Relaxed surfaces of CuNi2N3Ca3 (Cccm)

Miller indices refer to the conventional cell with roughly a = 15.1 Å, b = 5.0 Å, c = 6.9 Å. A slab's termination, or an adsorbate's site, needn't be the most stable one. Unless it was free, the lattice is the bulk crystal's, which may come from another functional.

A (001) slab (24 Ca, 8 Cu, 24 N and 16 Ni atoms, net moment 0.3 μB), relaxed in PBEsol:
72
Lattice="5.038 0 0 0 15.1246 0 0 0 28.7383" pbc="T T F"
Ca 2.595 4.936 7.739
Ca 2.443 10.188 7.739
Ca 2.519 0 7.757
Ni 2.496 2.52 9.233
N 1.29 3.802 9.238
Ni 0.036 5.035 9.205
Cu 2.519 7.562 9.186
Ni 5.001 10.09 9.205
N 3.747 11.322 9.238
Ni 2.541 12.604 9.233
Cu 0 0 9.25
N 3.686 1.205 9.299
N 3.727 6.202 9.254
N 1.311 8.923 9.255
N 1.352 13.92 9.299
Ca 5.025 2.548 10.836
Ca 0 7.562 10.797
Ca 0.013 12.576 10.836
Ca 2.519 0 11.045
Ca 2.51 5.007 11.001
Ca 2.528 10.118 11.001
N 3.786 3.772 12.65
Ni 5.019 5.03 12.646
N 1.232 6.293 12.633
Cu 2.519 7.562 12.639
N 3.806 8.832 12.633
Ni 0.019 10.095 12.646
N 1.252 11.353 12.65
Cu 0 0 12.68
N 1.261 1.294 12.674
Ni 2.532 2.535 12.666
Ni 2.506 12.59 12.666
N 3.777 13.831 12.674
Ca 0 7.562 14.322
Ca 2.519 0 14.416
Ca 5.033 2.554 14.354
Ca 2.514 5.008 14.384
Ca 2.524 10.116 14.384
Ca 0.005 12.571 14.354
Cu 0 0 16.1
N 3.751 1.269 16.105
Ni 2.5 2.532 16.092
N 1.267 3.79 16.089
Ni 0.013 5.028 16.072
N 3.78 6.269 16.065
Cu 2.519 7.562 16.058
N 1.258 8.856 16.065
Ni 5.026 10.097 16.072
N 3.771 11.334 16.089
Ni 2.538 12.592 16.092
N 1.287 13.855 16.105
Ca 5.029 2.556 17.737
Ca 0 7.562 17.693
Ca 0.009 12.569 17.737
Ca 2.519 0 17.942
Ca 2.506 5.014 17.903
Ca 2.532 10.11 17.903
N 1.167 6.357 19.439
N 3.872 8.767 19.439
N 1.208 1.36 19.484
Ni 2.556 2.527 19.533
N 3.81 3.76 19.5
Ni 5.016 5.042 19.505
Cu 2.519 7.562 19.488
Ni 0.023 10.083 19.505
N 1.229 11.365 19.5
Ni 2.483 12.597 19.533
N 3.83 13.764 19.484
Cu 0 0 19.552
Ca 0.076 2.626 20.999
Ca 0 7.562 20.981
Ca 4.962 12.498 20.999

A (001) slab (24 Ca, 8 Cu, 24 N and 16 Ni atoms), relaxed in PBEsol with the first 36 atoms held:
72
Lattice="5.038 0 0 0 15.1246 0 0 0 27.0235" pbc="T T F"
Ca 2.519 0 10.94
Ca 0 2.552 10.94
Ca 2.519 5.011 10.94
Ca 0 7.562 10.94
Ca 2.519 10.114 10.94
Ca 0 12.573 10.94
Cu 0 0 12.654
N 1.275 1.28 12.654
Ni 2.536 2.532 12.654
N 3.779 3.781 12.654
Ni 5.021 5.03 12.654
N 1.244 6.283 12.654
Cu 2.519 7.562 12.654
N 3.794 8.842 12.654
Ni 0.017 10.094 12.654
N 1.26 11.343 12.654
Ni 2.502 12.592 12.654
N 3.763 13.845 12.654
Ca 2.519 0 14.369
Ca 0 2.552 14.369
Ca 2.519 5.011 14.369
Ca 0 7.562 14.369
Ca 2.519 10.114 14.369
Ca 0 12.573 14.369
Cu 0 0 16.084
N 3.763 1.28 16.084
Ni 2.502 2.532 16.084
N 1.26 3.781 16.084
Ni 0.017 5.03 16.084
N 3.794 6.283 16.084
Cu 2.519 7.562 16.084
N 1.244 8.842 16.084
Ni 5.021 10.094 16.084
N 3.779 11.343 16.084
Ni 2.536 12.592 16.084
N 1.275 13.845 16.084
Ca 2.519 0 7.623
Ca 5.014 2.529 7.627
Ca 2.543 5.034 7.627
Ca 0 7.562 7.623
Ca 2.495 10.091 7.627
Ca 0.024 12.596 7.627
Ni 2.498 2.528 9.135
Ni 0.021 5.034 9.135
Ni 5.017 10.09 9.135
Ni 2.54 12.597 9.135
Cu 0 0 9.189
N 3.763 1.27 9.181
N 1.26 3.781 9.173
N 3.794 6.292 9.181
Cu 2.519 7.562 9.189
N 1.244 8.832 9.181
N 3.779 11.343 9.173
N 1.275 13.855 9.181
Ca 2.519 0 17.869
Ca 0.004 2.546 17.87
Ca 2.515 5.016 17.87
Ca 0 7.562 17.869
Ca 2.523 10.109 17.87
Ca 5.034 12.578 17.87
N 1.307 1.31 19.408
Ni 2.548 2.548 19.433
Ni 5.009 5.014 19.433
N 1.212 6.252 19.408
N 3.826 8.873 19.408
Ni 0.029 10.111 19.433
Ni 2.49 12.576 19.433
N 3.731 13.814 19.408
Cu 0 0 19.474
N 3.779 3.781 19.483
Cu 2.519 7.562 19.474
N 1.26 11.343 19.483

A (310) slab (36 Ca, 12 Cu, 36 N and 24 Ni atoms, net moment 1.3 μB), relaxed in PBEsol with the first 36 atoms held:
108
Lattice="6.8591 0 0 0 21.382 0 0 0 23.9737" pbc="T T F"
N 0 0.019 11.123
Ca 1.715 1.82 11.12
Ca 5.144 1.82 11.12
N 0 3.58 11.098
Ca 1.715 5.34 11.076
Ca 5.144 5.34 11.076
N 0 7.141 11.074
Ca 1.715 8.925 11.098
Ca 5.144 8.925 11.098
N 0 10.71 11.123
Ca 1.715 12.511 11.12
Ca 5.144 12.511 11.12
N 0 14.271 11.098
Ca 1.715 16.031 11.076
Ca 5.144 16.031 11.076
N 0 17.832 11.074
Ca 1.715 19.616 11.098
Ca 5.144 19.616 11.098
Ni 0 0.014 12.9
Ni 3.43 0.037 12.876
N 3.43 1.799 12.88
Ni 0 3.585 12.86
Ni 3.43 3.561 12.884
N 3.43 5.338 12.877
Cu 0 7.145 12.88
Cu 3.43 7.145 12.88
N 3.43 8.951 12.883
Ni 0 10.705 12.9
Ni 3.43 10.728 12.876
N 3.43 12.49 12.88
Ni 0 14.276 12.86
Ni 3.43 14.252 12.884
N 3.43 16.029 12.877
Cu 0 17.836 12.88
Cu 3.43 17.836 12.88
N 3.43 19.642 12.883
N 6.857 0.017 7.498
Ca 1.574 1.818 7.525
Ca 5.281 1.817 7.524
N 6.857 7.139 7.521
Ca 1.571 8.901 7.524
Ca 5.286 8.902 7.518
N 0.001 10.708 7.496
Ca 1.577 12.511 7.524
Ca 5.284 12.513 7.528
N 0 17.83 7.516
Ca 1.569 19.595 7.524
Ca 5.288 19.594 7.524
N 6.857 3.579 7.559
Ca 1.575 5.359 7.559
Ca 5.28 5.36 7.554
N 0.002 14.27 7.561
Ca 1.577 16.053 7.558
Ca 5.283 16.05 7.56
Cu 3.428 0.017 9.168
N 3.425 1.821 9.175
Ni 3.429 3.598 9.161
N 3.43 5.361 9.176
Ni 3.432 7.123 9.158
N 3.432 8.901 9.166
Cu 3.432 10.708 9.166
N 3.43 12.512 9.176
Ni 3.428 14.289 9.165
N 3.429 16.052 9.178
Ni 3.43 17.815 9.156
N 3.428 19.593 9.164
Cu -0.001 0.019 9.32
Ni 6.854 3.574 9.342
Ni 6.854 7.143 9.308
Cu 6.852 10.708 9.319
Ni 0.008 14.264 9.343
Ni 6.855 17.838 9.308
Ca 1.632 1.874 14.246
Ca 5.266 12.553 14.256
Ca 5.214 9.147 14.366
N 0.247 14.265 14.627
Ca 5.236 15.92 14.553
N 0.04 0.038 14.709
N 6.698 3.575 14.652
N 6.81 7.206 14.74
N 0.138 10.773 14.707
N 0.113 17.791 14.685
Ca 5.176 19.678 14.726
Ca 5.056 1.685 14.837
Ca 5.02 5.214 14.771
Ca 1.561 5.366 14.752
Ca 1.726 19.542 14.751
Ca 1.892 12.405 14.855
Ca 1.822 15.987 14.898
Ca 1.741 8.881 14.987
Ni 5.641 7.523 16.118
Ni 1.005 0.547 16.187
Ni 6.098 11.305 16.2
Ni 6.199 17.683 16.245
Cu 0.416 2.995 16.312
Cu 6.519 13.759 16.301
N 2.667 1.328 16.498
Cu 2.87 3.202 16.548
N 3.163 4.998 16.47
N 4.397 12.033 16.512
N 3.793 15.789 16.452
Ni 3.794 17.563 16.472
N 3.544 19.284 16.512
Ni 3.169 20.979 16.537
Ni 3.558 6.697 16.562
N 4.065 8.415 16.558
Ni 4.067 10.204 16.57
Cu 4.096 13.951 16.573

A (201) slab (36 Ca, 12 Cu, 36 N and 24 Ni atoms), relaxed in PBEsol:
108
Lattice="5.038 0 0 0 20.4193 0 0 0 31.0825" pbc="T T F"
N 3.429 1.638 7.904
Ca 2.536 3.685 7.942
Ni 2.43 0.431 8.473
N 3.729 5.538 8.584
Ca 4.747 7.545 8.675
Ni 0.236 10.141 8.725
Ca 2.687 17.964 8.722
N 3.635 9.77 9.149
N 1.29 19.803 9.202
Cu 0.001 4.583 9.297
Cu 2.638 15.066 9.424
Ca 0.005 1.523 9.519
Ca 2.609 11.934 9.548
Ni 2.224 8.963 9.782
Ni 0.095 18.921 10.047
N 1.318 3.602 10.068
N 3.81 13.834 10.181
Ca 2.455 5.761 10.491
Ca 0.055 15.884 10.483
N 1.162 7.88 10.748
N 3.828 18.043 10.831
Ni 2.572 2.692 10.899
Ni 0.098 12.925 10.859
Ca 4.98 9.973 11.332
Ca 2.566 20.152 11.31
Cu 2.531 17.05 11.631
N 3.825 1.779 11.719
Cu 4.985 6.934 11.692
N 1.327 11.999 11.7
Ca 0.003 3.86 12.158
Ca 2.549 14.063 12.219
Ni 0.019 0.863 12.558
N 3.741 5.991 12.595
Ni 2.509 11.079 12.588
N 1.261 16.169 12.593
Ca 2.471 8.085 12.961
Ca 0.025 18.255 12.988
Ni 2.492 5.057 13.443
N 3.757 10.153 13.44
N 1.276 20.364 13.408
Ni 0.015 15.247 13.457
Ca 2.535 2.061 13.814
Ca 0.029 12.258 13.828
N 1.257 4.118 14.273
Cu 5.034 9.209 14.29
N 3.816 14.317 14.297
Cu 2.543 19.426 14.277
Ca 5.027 6.179 14.704
Ca 2.55 16.389 14.698
Ni 0.02 3.192 15.114
N 1.28 8.259 15.126
Ni 2.569 13.394 15.13
N 3.82 18.477 15.125
Ca 0.009 0.167 15.524
Ca 2.528 10.361 15.559
N 3.799 2.269 15.956
Ni 2.539 7.336 15.968
N 1.3 12.47 15.958
Ni 0.05 17.553 15.952
Ca 2.508 4.349 16.378
Ca 0.031 14.558 16.385
Cu 2.515 1.319 16.793
N 3.776 6.41 16.809
Cu 0.024 11.521 16.806
N 1.297 16.63 16.786
Ca 0.016 8.467 17.268
Ca 2.548 18.689 17.255
N 1.238 0.375 17.642
Ni 5.012 5.471 17.64
Ni 2.534 15.7 17.626
N 3.795 10.583 17.674
Ca 4.99 2.443 18.121
Ca 2.544 12.692 18.095
N 1.222 4.536 18.488
Ni 2.538 9.665 18.524
N 3.78 14.778 18.489
Ni 5.028 19.868 18.494
Ca 2.522 6.668 18.924
Ca 0.03 16.884 18.864
Cu 2.466 3.594 19.39
N 1.306 8.748 19.363
N 3.846 18.948 19.382
Cu 0.012 13.897 19.452
Ca 2.461 0.554 19.75
Ca 0.047 10.795 19.773
Ni 0.053 7.835 20.183
Ni 2.617 18.022 20.224
N 3.681 2.648 20.334
N 1.309 12.904 20.253
Ca 4.975 4.767 20.591
Ca 2.574 15.063 20.6
N 1.291 17.113 20.901
N 3.838 6.926 21.015
Ni 2.614 12.026 21.036
Ni 4.743 1.565 21.301
Ca 0.09 19.013 21.535
Ca 2.524 9.005 21.563
Cu 0.119 15.882 21.659
Cu 2.521 5.945 21.785
N 1.116 0.757 21.933
N 3.809 11.143 21.881
Ni 2.754 0.385 22.358
Ca 2.228 2.983 22.407
Ca 0.168 12.983 22.361
N 1.21 4.989 22.498
Ni 4.949 10.096 22.609
Ca 0.017 6.842 23.14
N 0.91 8.89 23.178

A (011) slab (36 Ca, 12 Cu, 36 N and 24 Ni atoms), relaxed in PBEsol with the first 36 atoms held:
108
Lattice="8.5106 0 0 0 15.1246 0 0 0 26.2122" pbc="T T F"
Ca 2.437 0 11.583
Ca 6.692 2.552 11.583
N 0.309 3.781 11.583
N 4.564 3.781 11.583
Ca 2.437 5.011 11.583
Ca 6.692 7.562 11.583
N 0.3 8.842 11.595
N 4.573 8.842 11.57
Ca 2.437 10.114 11.583
Ca 6.692 12.573 11.583
N 0.318 13.845 11.57
N 4.555 13.845 11.595
Cu 8.074 0 12.598
Ni 3.829 2.532 12.585
Ni 8.084 5.03 12.585
Cu 3.819 7.562 12.598
Ni 8.064 10.094 12.612
Ni 3.809 12.592 12.612
Ca 5.201 0 13.613
N 3.082 1.28 13.601
N 7.319 1.28 13.626
Ca 0.945 2.552 13.613
Ca 5.201 5.011 13.613
N 3.064 6.283 13.626
N 7.338 6.283 13.601
Ca 0.945 7.562 13.613
Ca 5.201 10.114 13.613
N 3.073 11.343 13.613
N 7.328 11.343 13.613
Ca 0.945 12.573 13.613
Cu 2.327 0 14.628
Ni 6.573 2.532 14.642
Ni 2.318 5.03 14.642
Cu 6.583 7.562 14.628
Ni 2.337 10.094 14.615
Ni 6.593 12.592 14.615
Ca 1.28 2.743 7.549
Ca 5.535 4.819 7.549
Ca 1.304 7.835 7.484
Ca 5.602 9.906 7.514
Ca 1.347 12.781 7.514
Ca 5.559 14.851 7.484
N 7.641 3.682 7.687
N 3.386 3.88 7.687
N 7.692 8.779 7.695
N 3.426 8.954 7.708
N 7.681 13.733 7.708
N 3.437 13.908 7.695
Ni 6.844 2.411 8.524
Ni 2.589 5.151 8.524
Cu 2.634 0.101 8.55
Cu 6.889 7.461 8.55
Ni 2.609 10.2 8.565
Ni 6.865 12.487 8.565
N 6.056 1.173 9.479
N 1.788 1.378 9.522
Ca 3.961 2.552 9.529
Ca 8.216 5.011 9.529
N 6.044 6.184 9.522
N 1.8 6.39 9.479
Ca 3.989 7.577 9.509
Ca 8.232 10.106 9.529
N 6.063 11.266 9.527
N 1.808 11.421 9.527
Ca 3.976 12.581 9.529
Ca 8.244 15.11 9.509
Ni 1.049 2.557 10.583
Ni 5.304 5.005 10.583
Cu 1.055 7.592 10.563
Ni 5.332 10.075 10.561
Ni 1.076 12.612 10.561
Cu 5.311 15.095 10.563
Ca 7.942 0.001 15.614
Ca 3.687 7.562 15.614
N 1.63 8.862 15.58
Ca 7.988 10.078 15.61
Ca 3.733 12.609 15.61
N 5.885 13.825 15.579
Ca 3.666 2.486 15.68
N 1.55 3.799 15.678
N 5.805 3.764 15.678
Ca 7.921 5.076 15.68
N 5.83 8.809 15.707
N 1.574 13.878 15.708
Cu 0.801 7.627 16.599
Cu 5.056 15.06 16.599
Ni 0.739 2.552 16.666
Ni 4.995 5.011 16.666
Ni 5.15 10.123 16.704
Ni 0.894 12.563 16.704
N 8.411 1.318 17.614
N 4.156 6.245 17.614
N 0.205 11.245 17.629
N 4.46 11.442 17.629
Ca 6.308 2.612 17.708
Ca 2.053 4.95 17.708
Ca 2.429 10.195 17.704
Ca 6.684 12.492 17.706
Ca 2.034 0.063 17.781
N 4.288 1.15 17.777
N 0.033 6.413 17.777
Ca 6.29 7.501 17.781
Ni 8.482 9.687 18.38
Ni 4.226 12.999 18.38
Cu 7.253 0.181 18.477
Cu 2.998 7.381 18.477
Ni 0.688 7.593 18.913
Ni 4.944 15.093 18.913
